Relaxed structures: Im-3m Na(100) on Fm-3m KH(100)

9 cells of Na(100) on 10 of KH(100), with [010] along [01-2]; the film is strained by +0.2% and +0.2% in the plane and +0.3% along its normal. The learned potential PET-MAD placed the film on the substrate, for up to three pairs of terminations. DFT then relaxed up to 6 Å on each side of the interface, with the rest of the substrate held and the rest of the film rigid, and the same atoms of each slab alone.

The interface (H70K70Na54), relaxed in r2SCAN+rVV10:
194
Lattice="3.9764 11.9292 0 -11.9292 3.9764 0 0 0 43.2" pbc="T T F"
K 0 0 6.601
H -1.994 1.987 6.648
K -7.953 3.976 6.601
K -3.977 3.976 6.601
K 0 3.976 6.601
H -9.946 5.963 6.648
H -5.97 5.963 6.648
H -1.993 5.963 6.648
H 1.983 5.963 6.648
K -7.953 7.953 6.601
K -3.977 7.953 6.601
K 0 7.953 6.601
H -5.97 9.94 6.648
H -1.993 9.94 6.648
H 1.983 9.94 6.648
K -7.953 11.929 6.601
K -3.977 11.929 6.601
K 0 11.929 6.601
H -5.97 13.916 6.648
H -1.993 13.916 6.648
H -0.002 0.004 9.412
K -5.955 1.996 9.415
K -1.979 1.996 9.415
H -7.954 3.98 9.412
H -3.978 3.98 9.412
H -0.002 3.98 9.412
K -9.932 5.973 9.415
K -5.955 5.973 9.415
K -1.979 5.972 9.415
H -7.954 7.957 9.412
H -3.978 7.957 9.412
H -0.002 7.957 9.412
K -9.932 9.949 9.415
K -5.955 9.949 9.415
K -1.979 9.949 9.415
K 1.997 9.949 9.415
H -7.954 11.933 9.412
H -3.978 11.933 9.412
H -0.002 11.933 9.412
K -5.955 13.925 9.415
K 0 0 12.222
H -5.965 1.988 12.222
H -1.988 1.988 12.222
K -7.953 3.976 12.222
K -3.976 3.976 12.222
K 0 3.976 12.222
H -9.941 5.965 12.222
H -5.965 5.965 12.222
H -1.988 5.965 12.222
H 1.988 5.965 12.222
K -7.953 7.953 12.222
K -3.976 7.953 12.222
K 0 7.953 12.222
H -5.965 9.941 12.222
H -1.988 9.941 12.222
H 1.988 9.941 12.222
K -7.953 11.929 12.222
K -3.976 11.929 12.222
K 0 11.929 12.222
H -5.965 13.917 12.222
H 0 0 15.034
K -5.965 1.988 15.034
K -1.988 1.988 15.034
H -7.953 3.976 15.034
H -3.976 3.976 15.034
H 0 3.976 15.034
K -9.941 5.965 15.034
K -5.965 5.965 15.034
K -1.988 5.965 15.034
K 1.988 5.965 15.034
H -7.953 7.953 15.034
H -3.976 7.953 15.034
H 0 7.953 15.034
K -5.965 9.941 15.034
K -1.988 9.941 15.034
K 1.988 9.941 15.034
H -7.953 11.929 15.034
H -3.976 11.929 15.034
H 0 11.929 15.034
K -5.965 13.917 15.034
K 0 0 17.846
H -5.965 1.988 17.846
H -1.988 1.988 17.846
K -7.953 3.976 17.846
K -3.976 3.976 17.846
K 0 3.976 17.846
H -9.941 5.965 17.846
H -5.965 5.965 17.846
H -1.988 5.965 17.846
H 1.988 5.965 17.846
K -7.953 7.953 17.846
K -3.976 7.953 17.846
K 0 7.953 17.846
H -5.965 9.941 17.846
H -1.988 9.941 17.846
H 1.988 9.941 17.846
K -7.953 11.929 17.846
K -3.976 11.929 17.846
K 0 11.929 17.846
H -5.965 13.917 17.846
K -5.958 9.937 20.541
K -5.96 2.004 20.64
K -2.002 1.975 20.648
K -9.943 5.935 20.639
K -1.97 5.971 20.641
H -7.96 7.91 20.642
H -3.951 7.933 20.617
H 0.016 7.927 20.646
K -9.935 9.912 20.64
K -1.987 9.964 20.552
H -8 11.934 20.642
H -3.985 11.979 20.601
K -5.997 13.901 20.646
H 0.003 3.948 20.659
H -7.953 3.977 20.677
H -3.958 3.993 20.663
K -5.935 5.978 20.651
K 1.947 9.942 20.662
H 3.956 11.913 20.68
H 0.002 11.96 20.658
H -5.972 9.94 23.133
H -2 10.006 23.168
K 0.052 3.876 23.402
K -7.976 3.959 23.43
K -3.915 4.032 23.419
K -7.83 7.935 23.41
K -0.068 7.997 23.409
K -3.907 8.135 23.405
K -7.981 11.796 23.411
K -4.022 11.9 23.351
H -2.01 1.972 23.522
H -5.988 2.116 23.499
H -9.927 5.858 23.505
H -1.894 5.966 23.523
H -5.836 6.051 23.544
H -9.907 9.819 23.51
K 3.875 11.848 23.461
K -0.156 11.955 23.513
H -6.078 13.831 23.521
H 1.87 9.906 23.566
Na -9.772 9.597 25.932
Na -1.643 5.923 25.988
Na -5.608 6.301 25.99
Na -6.285 13.539 25.987
Na -1.986 2.015 26.08
Na -6.027 2.469 26.084
Na -9.907 5.592 26.057
Na 1.545 9.876 26.081
Na -3.227 10.966 26.887
Na -6.472 9.88 27.91
Na 0.415 3.621 28.421
Na -3.589 4.448 28.425
Na -1.665 8.429 28.439
Na 3.564 11.522 28.402
Na -0.386 12.433 28.461
Na -7.566 5.933 28.652
Na 1.898 7.491 28.663
Na -4.473 14.202 28.657
Na -4.688 7.432 30.35
Na -3.379 11.234 30.511
Na -7.224 12.626 30.477
Na -8.698 8.703 30.587
Na -1.997 2.046 30.665
Na -5.93 3.311 30.719
Na -10.06 4.769 30.739
Na -0.787 5.967 30.705
Na 0.691 10.036 30.699
Na 0.624 3.369 32.688
Na -3.353 4.694 32.688
Na -7.329 6.02 32.688
Na 1.949 7.345 32.688
Na -2.027 8.671 32.688
Na -6.004 9.996 32.688
Na 3.274 11.322 32.688
Na -0.702 12.647 32.688
Na -4.678 13.973 32.688
Na -2.036 2.033 34.77
Na -6.012 3.358 34.77
Na -9.989 4.684 34.77
Na -0.71 6.009 34.77
Na -4.687 7.335 34.77
Na -8.663 8.66 34.77
Na 0.615 9.986 34.77
Na -3.361 11.311 34.77
Na -7.338 12.637 34.77
Na 0.617 3.362 36.882
Na -3.359 4.687 36.882
Na -7.336 6.013 36.882
Na 1.943 7.338 36.882
Na -2.034 8.664 36.882
Na -6.01 9.989 36.882
Na 3.268 11.314 36.882
Na -0.708 12.64 36.882
Na -4.685 13.965 36.882

The strained slab of Im-3m Na(100) alone (Na54), relaxed in r2SCAN+rVV10:
54
Lattice="3.9764 11.9292 0 -11.9292 3.9764 0 0 0 24" pbc="T T F"
Na 0.583 10.008 6.745
Na -2.059 2.052 6.766
Na -6.034 3.374 6.772
Na -10.018 4.694 6.77
Na -0.746 6.025 6.754
Na -4.716 7.349 6.753
Na -8.704 8.673 6.761
Na -3.379 11.327 6.759
Na -7.365 12.659 6.757
Na 0.584 3.379 8.913
Na -3.389 4.697 8.91
Na -7.371 6.032 8.907
Na 1.897 7.359 8.901
Na -2.065 8.666 8.907
Na -6.044 9.997 8.896
Na 3.222 11.318 8.909
Na -0.735 12.645 8.915
Na -4.714 13.97 8.91
Na -2.067 2.046 10.975
Na -6.046 3.375 10.974
Na -10.025 4.692 10.966
Na -0.746 6.024 10.979
Na -4.724 7.348 10.975
Na -8.699 8.682 10.973
Na 0.576 9.994 10.986
Na -3.397 11.32 10.973
Na -7.374 12.642 10.97
Na 0.581 3.37 13.061
Na -3.395 4.696 13.061
Na -7.372 6.021 13.061
Na 1.906 7.347 13.061
Na -2.07 8.672 13.061
Na -6.046 9.998 13.061
Na 3.232 11.323 13.061
Na -0.745 12.649 13.061
Na -4.721 13.974 13.061
Na -2.078 2.034 15.143
Na -6.055 3.36 15.143
Na -10.031 4.685 15.143
Na -0.753 6.011 15.143
Na -4.729 7.336 15.143
Na -8.706 8.662 15.143
Na 0.573 9.987 15.143
Na -3.404 11.313 15.143
Na -7.38 12.638 15.143
Na 0.575 3.363 17.255
Na -3.402 4.689 17.255
Na -7.378 6.014 17.255
Na 1.9 7.34 17.255
Na -2.076 8.665 17.255
Na -6.053 9.991 17.255
Na 3.225 11.316 17.255
Na -0.751 12.641 17.255
Na -4.727 13.967 17.255
